Relaxed structures from a DFT study of the ligand transfer F* + Hacac → acac* + HF, which hands acac to a top Ga atom (originally bonded to 5 F) on GaF3(01-12) at its fivefold site

They can include metastable forms and reference structures, such as a clean host or a free molecule. Learned potentials proposed many of the starting structures, and made any amorphous part.

A slab (C5F144Ga48H8O2), relaxed in r2SCAN+rVV10 with the first 56 atoms held:
207
Lattice="14.2072 0 0 0.9766 14.1736 0 0 0 27.5" pbc="T T F"
F 6.819 0.623 6
F 13.922 0.623 6
F 3.511 4.167 6.001
F 10.614 4.166 6
F 7.306 7.71 6
F 14.411 7.71 6
F 3.999 11.253 6
F 11.103 11.253 6
F 2.131 0.551 7.268
F 9.235 0.551 7.268
F 4.355 1.89 7.332
F 11.459 1.89 7.331
F 5.927 4.095 7.269
F 13.031 4.095 7.268
F 1.047 5.433 7.332
F 8.151 5.433 7.331
F 2.62 7.638 7.269
F 9.723 7.638 7.268
F 4.843 8.977 7.332
F 11.947 8.977 7.331
F 6.415 11.182 7.269
F 13.519 11.181 7.269
F 1.536 12.52 7.332
F 8.639 12.52 7.331
Ga 0.254 0.226 7.605
Ga 7.357 0.226 7.605
Ga 4.05 3.77 7.606
Ga 11.153 3.77 7.605
Ga 0.742 7.313 7.606
Ga 7.846 7.313 7.605
Ga 4.538 10.857 7.605
Ga 11.642 10.857 7.605
Ga 3.792 0.278 8.02
Ga 10.896 0.278 8.02
Ga 0.484 3.821 8.02
Ga 7.588 3.821 8.02
Ga 4.28 7.365 8.02
Ga 11.384 7.365 8.02
Ga 0.973 10.908 8.02
Ga 8.076 10.908 8.02
F 7.137 2.047 8.249
F 14.241 2.047 8.249
F 2.252 3.317 8.225
F 9.355 3.317 8.225
F 3.829 5.591 8.25
F 10.933 5.591 8.249
F 6.048 6.86 8.226
F 13.151 6.86 8.225
F 7.626 9.134 8.249
F 14.729 9.134 8.25
F 2.74 10.403 8.225
F 9.844 10.403 8.225
F 4.318 12.678 8.249
F 11.421 12.678 8.249
F 6.536 13.947 8.225
F 13.639 13.947 8.225
F 4.579 3.438 9.459
F 11.672 3.446 9.466
F 1.229 7.023 9.51
F 8.375 6.99 9.462
F 5.065 10.535 9.462
F 12.161 10.537 9.467
F 1.752 14.069 9.46
F 8.856 14.078 9.466
F 3.417 0.878 9.71
F 10.518 0.88 9.71
F 7.221 4.423 9.711
F 14.308 4.415 9.706
F 3.919 7.971 9.708
F 11.029 7.971 9.712
F 7.702 11.513 9.709
F 14.8 11.5 9.711
F 2.464 4.412 10.848
F 6.268 7.977 10.846
F 2.949 11.515 10.843
F 5.769 0.885 10.858
F 12.868 0.887 10.855
F 1.011 2.23 10.854
F 8.119 2.244 10.876
F 9.569 4.431 10.866
F 4.835 5.777 10.857
F 11.912 5.787 10.875
F 13.375 7.984 10.945
F 1.5 9.318 10.934
F 8.608 9.335 10.869
F 10.049 11.523 10.855
F 5.296 12.873 10.872
F 12.397 12.877 10.873
Ga 0.466 0.461 11.209
Ga 7.572 0.469 11.216
Ga 4.271 4.011 11.205
Ga 11.374 4.012 11.219
Ga 8.065 7.556 11.211
Ga 4.749 11.093 11.213
Ga 11.853 11.099 11.217
Ga 0.97 7.541 11.326
Ga 4.025 0.47 11.477
Ga 11.128 0.475 11.478
Ga 0.719 4.001 11.463
Ga 7.826 4.018 11.481
Ga 4.527 7.552 11.474
Ga 11.621 7.565 11.483
Ga 1.204 11.099 11.472
Ga 8.309 11.105 11.477
F 2.215 0.053 11.827
F 9.319 0.057 11.831
F 3.74 2.299 11.836
F 10.833 2.302 11.839
F 6.019 3.591 11.825
F 13.114 3.584 11.831
F 0.413 5.806 11.846
F 7.534 5.846 11.842
F 2.744 7.086 11.809
F 9.808 7.143 11.821
F 4.23 9.384 11.836
F 11.31 9.397 11.84
F 6.501 10.688 11.826
F 13.598 10.695 11.836
F 0.907 12.933 11.826
F 8.017 12.935 11.841
F 0.092 1.095 12.98
F 7.203 1.107 12.988
F 3.9 4.642 12.971
F 11.01 4.644 12.996
F 7.706 8.199 12.982
F 4.387 11.74 12.982
F 11.471 11.751 12.981
F 0.705 8.072 13.125
F 4.567 0.13 13.234
F 11.661 0.136 13.239
F 1.239 3.598 13.212
F 8.372 3.675 13.238
F 5.104 7.217 13.213
F 12.112 7.21 13.239
F 1.775 10.816 13.214
F 8.844 10.767 13.237
F 2.48 1.032 14.44
F 6.287 4.569 14.422
F 1.54 5.891 14.39
F 3.023 8.121 14.405
F 13.851 11.709 14.434
F 9.575 1.026 14.468
F 4.885 2.432 14.47
F 11.939 2.443 14.478
F 8.657 5.982 14.49
F 10.061 8.122 14.49
F 5.362 9.538 14.475
F 12.427 9.545 14.473
F 6.759 11.67 14.456
F 2.046 13.081 14.49
F 9.134 13.073 14.483
F 13.372 4.545 14.553
Ga 0.676 0.7 14.664
Ga 7.772 0.697 14.676
Ga 4.49 4.233 14.652
Ga 11.556 4.241 14.691
Ga 8.259 7.784 14.672
Ga 4.955 11.327 14.67
Ga 12.057 11.339 14.662
Ga 1.252 7.695 14.943
Ga 0.997 4.2 15.044
Ga 4.278 0.679 15.086
Ga 11.38 0.677 15.096
Ga 8.068 4.223 15.094
Ga 4.759 7.772 15.07
Ga 11.871 7.768 15.088
Ga 1.447 11.313 15.055
Ga 8.555 11.308 15.094
F 2.857 3.751 15.342
F 13.66 7.279 15.33
F 0.937 9.522 15.311
F 6.131 0.243 15.38
F 13.239 0.25 15.369
F 0.524 2.363 15.44
F 7.614 2.371 15.438
F 9.913 3.781 15.394
F 4.327 5.911 15.393
F 11.375 5.91 15.448
F 6.624 7.322 15.361
F 8.097 9.46 15.436
F 3.315 10.876 15.375
F 10.412 10.888 15.373
F 4.797 13.003 15.432
F 11.894 13.006 15.444
F 3.917 1.239 16.696
F 11.043 1.24 16.711
F 0.801 4.692 16.729
F 7.668 4.771 16.702
O 1.812 7.233 16.685
F 4.517 8.314 16.717
F 11.563 8.336 16.715
F 1.119 11.842 16.693
F 8.204 11.86 16.709
H 2.428 5.335 17.315
H 14.004 8.692 17.596
H 1.168 9.785 17.769
O 3.221 5.206 17.88
C 1.666 7.713 17.866
C 0.738 8.845 18.128
C 3.267 6.094 18.84
C 2.428 7.189 18.922
H 14.747 8.942 19.193
H 5.282 5.826 19.351
H 2.431 7.744 19.849
C 4.309 5.802 19.85
H 4.18 4.793 20.244
H 4.304 6.528 20.658

A slab (C5F144Ga48H8O2), relaxed in r2SCAN+rVV10 with the first 56 atoms held:
207
Lattice="14.2072 0 0 0.9766 14.1736 0 0 0 27.5" pbc="T T F"
F 6.819 0.623 6
F 13.922 0.623 6
F 3.511 4.167 6.001
F 10.614 4.166 6
F 7.306 7.71 6
F 14.411 7.71 6
F 3.999 11.253 6
F 11.103 11.253 6
F 2.131 0.551 7.268
F 9.235 0.551 7.268
F 4.355 1.89 7.332
F 11.459 1.89 7.331
F 5.927 4.095 7.269
F 13.031 4.095 7.268
F 1.047 5.433 7.332
F 8.151 5.433 7.331
F 2.62 7.638 7.269
F 9.723 7.638 7.268
F 4.843 8.977 7.332
F 11.947 8.977 7.331
F 6.415 11.182 7.269
F 13.519 11.181 7.269
F 1.536 12.52 7.332
F 8.639 12.52 7.331
Ga 0.254 0.226 7.605
Ga 7.357 0.226 7.605
Ga 4.05 3.77 7.606
Ga 11.153 3.77 7.605
Ga 0.742 7.313 7.606
Ga 7.846 7.313 7.605
Ga 4.538 10.857 7.605
Ga 11.642 10.857 7.605
Ga 3.792 0.278 8.02
Ga 10.896 0.278 8.02
Ga 0.484 3.821 8.02
Ga 7.588 3.821 8.02
Ga 4.28 7.365 8.02
Ga 11.384 7.365 8.02
Ga 0.973 10.908 8.02
Ga 8.076 10.908 8.02
F 7.137 2.047 8.249
F 14.241 2.047 8.249
F 2.252 3.317 8.225
F 9.355 3.317 8.225
F 3.829 5.591 8.25
F 10.933 5.591 8.249
F 6.048 6.86 8.226
F 13.151 6.86 8.225
F 7.626 9.134 8.249
F 14.729 9.134 8.25
F 2.74 10.403 8.225
F 9.844 10.403 8.225
F 4.318 12.678 8.249
F 11.421 12.678 8.249
F 6.536 13.947 8.225
F 13.639 13.947 8.225
F 4.577 3.439 9.46
F 11.672 3.444 9.463
F 1.231 7.023 9.51
F 8.376 6.989 9.461
F 5.065 10.535 9.463
F 12.162 10.536 9.466
F 1.753 14.07 9.461
F 8.855 14.078 9.466
F 3.417 0.878 9.711
F 10.518 0.879 9.709
F 7.215 4.423 9.71
F 14.315 4.413 9.709
F 3.918 7.972 9.707
F 11.028 7.974 9.71
F 7.702 11.513 9.709
F 14.802 11.498 9.712
F 6.268 7.978 10.843
F 2.95 11.514 10.846
F 5.768 0.885 10.861
F 12.868 0.886 10.855
F 1.014 2.23 10.86
F 8.116 2.244 10.876
F 2.464 4.414 10.852
F 9.565 4.428 10.859
F 4.834 5.777 10.859
F 11.911 5.786 10.868
F 13.377 7.984 10.942
F 1.502 9.318 10.935
F 8.609 9.336 10.868
F 10.05 11.522 10.856
F 5.298 12.873 10.873
F 12.397 12.876 10.873
Ga 0.466 0.462 11.209
Ga 7.572 0.469 11.217
Ga 4.269 4.011 11.208
Ga 11.372 4.011 11.214
Ga 8.066 7.557 11.21
Ga 4.75 11.094 11.213
Ga 11.854 11.098 11.217
Ga 0.972 7.541 11.325
Ga 4.024 0.47 11.479
Ga 11.127 0.475 11.478
Ga 0.72 4.001 11.474
Ga 7.822 4.019 11.478
Ga 4.528 7.554 11.47
Ga 11.622 7.563 11.477
Ga 1.205 11.099 11.475
Ga 8.309 11.106 11.477
F 2.215 0.051 11.828
F 9.318 0.057 11.831
F 3.74 2.299 11.838
F 10.832 2.301 11.838
F 6.016 3.595 11.829
F 13.112 3.579 11.821
F 0.415 5.808 11.849
F 7.533 5.848 11.839
F 2.746 7.088 11.811
F 9.809 7.143 11.819
F 4.232 9.385 11.838
F 11.313 9.394 11.84
F 6.502 10.688 11.828
F 13.598 10.694 11.837
F 0.908 12.933 11.828
F 8.017 12.934 11.842
F 0.091 1.094 12.981
F 7.202 1.105 12.99
F 3.901 4.643 12.976
F 10.996 4.642 12.983
F 7.707 8.201 12.979
F 4.388 11.742 12.983
F 11.471 11.746 12.981
F 0.709 8.074 13.124
F 4.564 0.128 13.237
F 11.659 0.133 13.238
F 1.253 3.61 13.222
F 8.354 3.674 13.237
F 5.11 7.22 13.211
F 12.12 7.205 13.231
F 1.775 10.819 13.218
F 8.843 10.769 13.237
F 2.478 1.029 14.444
F 13.371 4.553 14.447
F 1.559 5.901 14.418
F 3.029 8.13 14.403
F 13.852 11.708 14.436
F 9.576 1.026 14.465
F 4.862 2.433 14.469
F 11.955 2.435 14.48
F 6.272 4.561 14.475
F 8.655 5.98 14.466
F 10.066 8.116 14.479
F 5.372 9.547 14.478
F 12.43 9.541 14.479
F 6.76 11.676 14.46
F 2.046 13.082 14.505
F 9.133 13.075 14.491
Ga 0.672 0.702 14.666
Ga 7.772 0.699 14.678
Ga 4.467 4.23 14.662
Ga 11.571 4.237 14.671
Ga 8.265 7.78 14.667
Ga 4.956 11.337 14.671
Ga 12.058 11.337 14.662
Ga 1.263 7.707 14.939
Ga 4.273 0.68 15.09
Ga 11.38 0.676 15.096
Ga 0.972 4.214 15.064
Ga 8.08 4.221 15.092
Ga 4.774 7.787 15.057
Ga 11.875 7.756 15.074
Ga 1.448 11.315 15.064
Ga 8.557 11.306 15.095
F 13.672 7.279 15.324
F 0.935 9.524 15.313
F 13.236 0.243 15.372
F 6.129 0.25 15.381
F 0.52 2.361 15.439
F 7.617 2.372 15.443
F 2.836 3.77 15.374
F 9.928 3.769 15.365
F 4.304 5.924 15.384
F 11.39 5.901 15.439
F 6.628 7.319 15.356
F 8.102 9.455 15.431
F 3.318 10.878 15.375
F 10.414 10.884 15.373
F 4.796 13.007 15.442
F 11.893 13.004 15.443
F 3.917 1.244 16.702
F 11.036 1.233 16.711
F 0.596 4.693 16.707
F 7.754 4.787 16.707
O 1.823 7.287 16.716
F 4.502 8.292 16.71
F 11.554 8.311 16.706
F 1.107 11.821 16.707
F 8.206 11.851 16.712
H 2.965 6.032 17.115
H 13.689 8.515 17.468
O 3.263 5.416 17.824
H 0.831 9.611 17.755
C 1.341 7.558 17.886
C 14.585 8.669 18.074
C 2.633 5.737 18.921
C 1.743 6.795 18.989
H 14.288 8.75 19.116
H 2.688 3.842 19.825
H 1.304 7.024 19.947
C 2.954 4.871 20.077
H 4.03 4.885 20.262
H 2.421 5.179 20.971

A slab (C5F144Ga48H8O2), relaxed in r2SCAN+rVV10 with the first 56 atoms held:
207
Lattice="14.2072 0 0 0.9766 14.1736 0 0 0 27.5" pbc="T T F"
F 6.819 0.623 6
F 13.922 0.623 6
F 3.511 4.167 6.001
F 10.614 4.166 6
F 7.306 7.71 6
F 14.411 7.71 6
F 3.999 11.253 6
F 11.103 11.253 6
F 2.131 0.551 7.268
F 9.235 0.551 7.268
F 4.355 1.89 7.332
F 11.459 1.89 7.331
F 5.927 4.095 7.269
F 13.031 4.095 7.268
F 1.047 5.433 7.332
F 8.151 5.433 7.331
F 2.62 7.638 7.269
F 9.723 7.638 7.268
F 4.843 8.977 7.332
F 11.947 8.977 7.331
F 6.415 11.182 7.269
F 13.519 11.181 7.269
F 1.536 12.52 7.332
F 8.639 12.52 7.331
Ga 0.254 0.226 7.605
Ga 7.357 0.226 7.605
Ga 4.05 3.77 7.606
Ga 11.153 3.77 7.605
Ga 0.742 7.313 7.606
Ga 7.846 7.313 7.605
Ga 4.538 10.857 7.605
Ga 11.642 10.857 7.605
Ga 3.792 0.278 8.02
Ga 10.896 0.278 8.02
Ga 0.484 3.821 8.02
Ga 7.588 3.821 8.02
Ga 4.28 7.365 8.02
Ga 11.384 7.365 8.02
Ga 0.973 10.908 8.02
Ga 8.076 10.908 8.02
F 7.137 2.047 8.249
F 14.241 2.047 8.249
F 2.252 3.317 8.225
F 9.355 3.317 8.225
F 3.829 5.591 8.25
F 10.933 5.591 8.249
F 6.048 6.86 8.226
F 13.151 6.86 8.225
F 7.626 9.134 8.249
F 14.729 9.134 8.25
F 2.74 10.403 8.225
F 9.844 10.403 8.225
F 4.318 12.678 8.249
F 11.421 12.678 8.249
F 6.536 13.947 8.225
F 13.639 13.947 8.225
F 4.577 3.439 9.461
F 11.672 3.444 9.463
F 1.23 7.023 9.51
F 8.376 6.989 9.461
F 5.065 10.535 9.463
F 12.162 10.536 9.466
F 1.752 14.07 9.461
F 8.855 14.078 9.466
F 3.417 0.877 9.71
F 10.518 0.879 9.71
F 7.215 4.423 9.71
F 14.315 4.412 9.71
F 3.918 7.972 9.708
F 11.028 7.974 9.711
F 7.702 11.514 9.709
F 14.801 11.499 9.711
F 6.268 7.978 10.844
F 2.95 11.515 10.845
F 5.768 0.885 10.861
F 12.868 0.886 10.855
F 1.014 2.23 10.861
F 8.116 2.244 10.876
F 2.464 4.414 10.852
F 9.565 4.429 10.859
F 4.834 5.777 10.86
F 11.912 5.787 10.87
F 13.377 7.984 10.942
F 1.501 9.318 10.935
F 8.608 9.336 10.868
F 10.05 11.523 10.856
F 5.297 12.873 10.873
F 12.397 12.876 10.873
Ga 0.466 0.462 11.209
Ga 7.572 0.469 11.217
Ga 4.269 4.011 11.208
Ga 11.372 4.011 11.214
Ga 8.066 7.558 11.21
Ga 4.749 11.094 11.213
Ga 11.854 11.099 11.217
Ga 0.972 7.541 11.325
Ga 4.024 0.47 11.479
Ga 11.127 0.475 11.478
Ga 0.72 4.001 11.475
Ga 7.822 4.02 11.477
Ga 4.528 7.554 11.471
Ga 11.622 7.564 11.478
Ga 1.204 11.099 11.474
Ga 8.309 11.106 11.477
F 2.215 0.052 11.829
F 9.318 0.057 11.831
F 3.74 2.299 11.838
F 10.831 2.302 11.838
F 6.016 3.595 11.83
F 13.112 3.58 11.821
F 0.415 5.808 11.849
F 7.533 5.848 11.839
F 2.746 7.088 11.812
F 9.809 7.143 11.819
F 4.232 9.385 11.838
F 11.312 9.395 11.84
F 6.501 10.688 11.827
F 13.598 10.694 11.837
F 0.908 12.933 11.828
F 8.016 12.935 11.842
F 0.09 1.094 12.981
F 7.201 1.107 12.99
F 3.899 4.642 12.977
F 10.996 4.642 12.984
F 7.707 8.202 12.979
F 4.387 11.741 12.983
F 11.471 11.748 12.981
F 0.71 8.074 13.123
F 4.563 0.128 13.237
F 11.659 0.134 13.238
F 1.252 3.61 13.222
F 8.354 3.674 13.237
F 5.109 7.22 13.212
F 12.119 7.206 13.232
F 1.775 10.819 13.216
F 8.843 10.77 13.237
F 2.477 1.029 14.447
F 13.369 4.554 14.449
F 1.56 5.902 14.419
F 3.03 8.131 14.407
F 13.852 11.709 14.434
F 9.576 1.028 14.465
F 4.86 2.432 14.47
F 11.954 2.437 14.482
F 6.27 4.56 14.473
F 8.655 5.982 14.468
F 10.066 8.118 14.48
F 5.371 9.546 14.48
F 12.429 9.542 14.48
F 6.759 11.677 14.458
F 2.045 13.082 14.504
F 9.133 13.076 14.489
Ga 0.671 0.703 14.667
Ga 7.772 0.701 14.677
Ga 4.465 4.229 14.662
Ga 11.569 4.238 14.672
Ga 8.265 7.782 14.668
Ga 4.955 11.336 14.671
Ga 12.058 11.338 14.662
Ga 1.263 7.707 14.94
Ga 4.273 0.679 15.091
Ga 11.379 0.677 15.096
Ga 0.971 4.214 15.065
Ga 8.078 4.223 15.091
Ga 4.775 7.786 15.06
Ga 11.875 7.757 15.076
Ga 1.448 11.316 15.062
Ga 8.557 11.309 15.094
F 13.672 7.281 15.325
F 0.934 9.524 15.309
F 6.129 0.25 15.38
F 13.235 0.243 15.372
F 0.517 2.362 15.438
F 7.617 2.372 15.443
F 2.835 3.771 15.378
F 9.926 3.773 15.369
F 4.303 5.922 15.385
F 11.39 5.903 15.441
F 6.629 7.32 15.357
F 8.102 9.458 15.43
F 3.317 10.878 15.374
F 10.413 10.886 15.373
F 4.796 13.006 15.442
F 11.892 13.004 15.444
F 3.92 1.239 16.704
F 11.035 1.232 16.712
F 0.6 4.697 16.708
F 7.747 4.787 16.706
O 1.822 7.29 16.717
F 4.507 8.284 16.715
F 11.555 8.313 16.708
F 1.106 11.819 16.705
F 8.203 11.856 16.71
H 2.955 6.033 17.12
H 13.694 8.524 17.472
H 0.833 9.63 17.739
O 3.272 5.435 17.837
C 1.352 7.578 17.888
C 14.593 8.689 18.071
C 2.67 5.786 18.94
C 1.772 6.837 18.999
H 14.303 8.78 19.114
H 2.958 3.914 19.866
H 1.348 7.084 19.96
C 3.042 4.972 20.118
H 4.089 5.159 20.369
H 2.421 5.203 20.979

A slab (C5F143Ga48H7O2), relaxed in r2SCAN+rVV10 with the first 56 atoms held:
205
Lattice="14.2072 0 0 0.9766 14.1736 0 0 0 27.5" pbc="T T F"
F 6.819 0.623 6
F 13.922 0.623 6
F 3.511 4.167 6.001
F 10.614 4.166 6
F 7.306 7.71 6
F 14.411 7.71 6
F 3.999 11.253 6
F 11.103 11.253 6
F 2.131 0.551 7.268
F 9.235 0.551 7.268
F 4.355 1.89 7.332
F 11.459 1.89 7.331
F 5.927 4.095 7.269
F 13.031 4.095 7.268
F 1.047 5.433 7.332
F 8.151 5.433 7.331
F 2.62 7.638 7.269
F 9.723 7.638 7.268
F 4.843 8.977 7.332
F 11.947 8.977 7.331
F 6.415 11.182 7.269
F 13.519 11.181 7.269
F 1.536 12.52 7.332
F 8.639 12.52 7.331
Ga 0.254 0.226 7.605
Ga 7.357 0.226 7.605
Ga 4.05 3.77 7.606
Ga 11.153 3.77 7.605
Ga 0.742 7.313 7.606
Ga 7.846 7.313 7.605
Ga 4.538 10.857 7.605
Ga 11.642 10.857 7.605
Ga 3.792 0.278 8.02
Ga 10.896 0.278 8.02
Ga 0.484 3.821 8.02
Ga 7.588 3.821 8.02
Ga 4.28 7.365 8.02
Ga 11.384 7.365 8.02
Ga 0.973 10.908 8.02
Ga 8.076 10.908 8.02
F 7.137 2.047 8.249
F 14.241 2.047 8.249
F 2.252 3.317 8.225
F 9.355 3.317 8.225
F 3.829 5.591 8.25
F 10.933 5.591 8.249
F 6.048 6.86 8.226
F 13.151 6.86 8.225
F 7.626 9.134 8.249
F 14.729 9.134 8.25
F 2.74 10.403 8.225
F 9.844 10.403 8.225
F 4.318 12.678 8.249
F 11.421 12.678 8.249
F 6.536 13.947 8.225
F 13.639 13.947 8.225
F 4.577 3.439 9.461
F 11.674 3.443 9.463
F 1.233 7.02 9.504
F 8.374 6.991 9.462
F 5.064 10.536 9.464
F 12.161 10.538 9.468
F 1.753 14.067 9.459
F 8.855 14.079 9.467
F 3.418 0.879 9.71
F 10.517 0.878 9.71
F 7.217 4.422 9.711
F 14.309 4.414 9.706
F 3.921 7.97 9.708
F 11.028 7.972 9.711
F 7.704 11.514 9.709
F 14.805 11.496 9.714
F 2.465 4.413 10.849
F 6.268 7.977 10.848
F 5.769 0.887 10.86
F 12.867 0.885 10.854
F 1.01 2.228 10.851
F 8.117 2.245 10.877
F 9.567 4.43 10.861
F 4.833 5.775 10.861
F 11.912 5.787 10.869
F 13.374 7.985 10.935
F 1.504 9.32 10.927
F 8.608 9.337 10.87
F 2.95 11.514 10.852
F 10.051 11.526 10.861
F 5.297 12.874 10.874
F 12.397 12.878 10.876
Ga 0.466 0.459 11.207
Ga 7.572 0.47 11.218
Ga 4.27 4.01 11.208
Ga 11.374 4.013 11.213
Ga 8.066 7.558 11.213
Ga 4.75 11.094 11.215
Ga 11.855 11.099 11.221
Ga 0.97 7.542 11.312
Ga 4.025 0.472 11.477
Ga 11.127 0.476 11.478
Ga 0.72 4 11.463
Ga 7.824 4.02 11.479
Ga 4.527 7.552 11.474
Ga 11.622 7.565 11.482
Ga 1.206 11.096 11.483
Ga 8.31 11.107 11.479
F 2.215 0.054 11.827
F 9.317 0.061 11.836
F 3.74 2.3 11.839
F 10.834 2.304 11.838
F 6.016 3.595 11.83
F 13.115 3.583 11.826
F 0.409 5.808 11.833
F 7.534 5.847 11.84
F 2.741 7.086 11.803
F 9.808 7.142 11.819
F 4.232 9.383 11.838
F 11.311 9.397 11.84
F 6.502 10.69 11.829
F 13.599 10.694 11.84
F 0.909 12.932 11.83
F 8.016 12.937 11.842
F 0.086 1.095 12.977
F 7.201 1.109 12.992
F 3.892 4.643 12.98
F 11.008 4.646 12.987
F 7.709 8.201 12.982
F 4.386 11.746 12.982
F 11.477 11.75 12.988
F 0.701 8.097 13.104
F 4.573 0.14 13.236
F 11.657 0.138 13.241
F 1.256 3.578 13.205
F 8.367 3.674 13.235
F 5.108 7.2 13.212
F 12.114 7.209 13.235
F 1.764 10.808 13.231
F 8.843 10.774 13.24
F 1.525 5.881 14.304
F 2.48 1.032 14.418
F 6.284 4.576 14.434
F 3.034 8.122 14.364
F 5.368 9.542 14.447
F 9.572 1.027 14.486
F 11.95 2.441 14.473
F 4.858 2.451 14.495
F 13.386 4.533 14.498
F 8.66 5.984 14.477
F 10.067 8.117 14.487
F 12.425 9.545 14.476
F 6.758 11.677 14.461
F 13.855 11.701 14.46
F 2.046 13.075 14.498
F 9.121 13.082 14.49
Ga 0.677 0.693 14.656
Ga 7.764 0.704 14.682
Ga 11.567 4.239 14.675
Ga 4.485 4.258 14.661
Ga 8.266 7.786 14.673
Ga 4.956 11.329 14.668
Ga 12.059 11.339 14.672
Ga 1.264 7.697 14.897
Ga 1.002 4.22 15.024
Ga 4.265 0.684 15.087
Ga 11.381 0.679 15.097
Ga 8.078 4.228 15.088
Ga 4.763 7.783 15.059
Ga 11.883 7.766 15.093
Ga 1.449 11.298 15.088
Ga 8.555 11.31 15.099
F 13.677 7.285 15.303
F 6.117 0.267 15.395
F 13.242 0.258 15.372
F 0.552 2.362 15.44
F 7.61 2.379 15.438
F 2.849 3.793 15.393
F 9.924 3.776 15.376
F 4.33 5.922 15.434
F 11.403 5.897 15.446
F 6.626 7.327 15.354
F 0.953 9.507 15.362
F 8.1 9.463 15.435
F 3.325 10.873 15.382
F 10.411 10.896 15.379
F 4.796 13.01 15.432
F 11.895 13.012 15.447
O 1.817 7.16 16.573
F 3.854 1.25 16.692
F 11.071 1.255 16.715
O 0.624 4.776 16.715
F 7.709 4.778 16.7
F 11.551 8.311 16.718
F 4.524 8.364 16.692
F 1.132 11.86 16.714
F 8.199 11.866 16.712
C 1.765 7.133 17.842
C 1.188 4.738 17.887
H 1.98 2.787 17.994
H 1.204 9.125 18.24
H 2.929 8.822 18.302
H 0.303 2.906 18.508
C 1.614 5.901 18.509
C 1.27 3.409 18.552
C 1.957 8.407 18.579
H 1.61 3.483 19.582
H 1.843 5.862 19.565
H 1.888 8.282 19.656
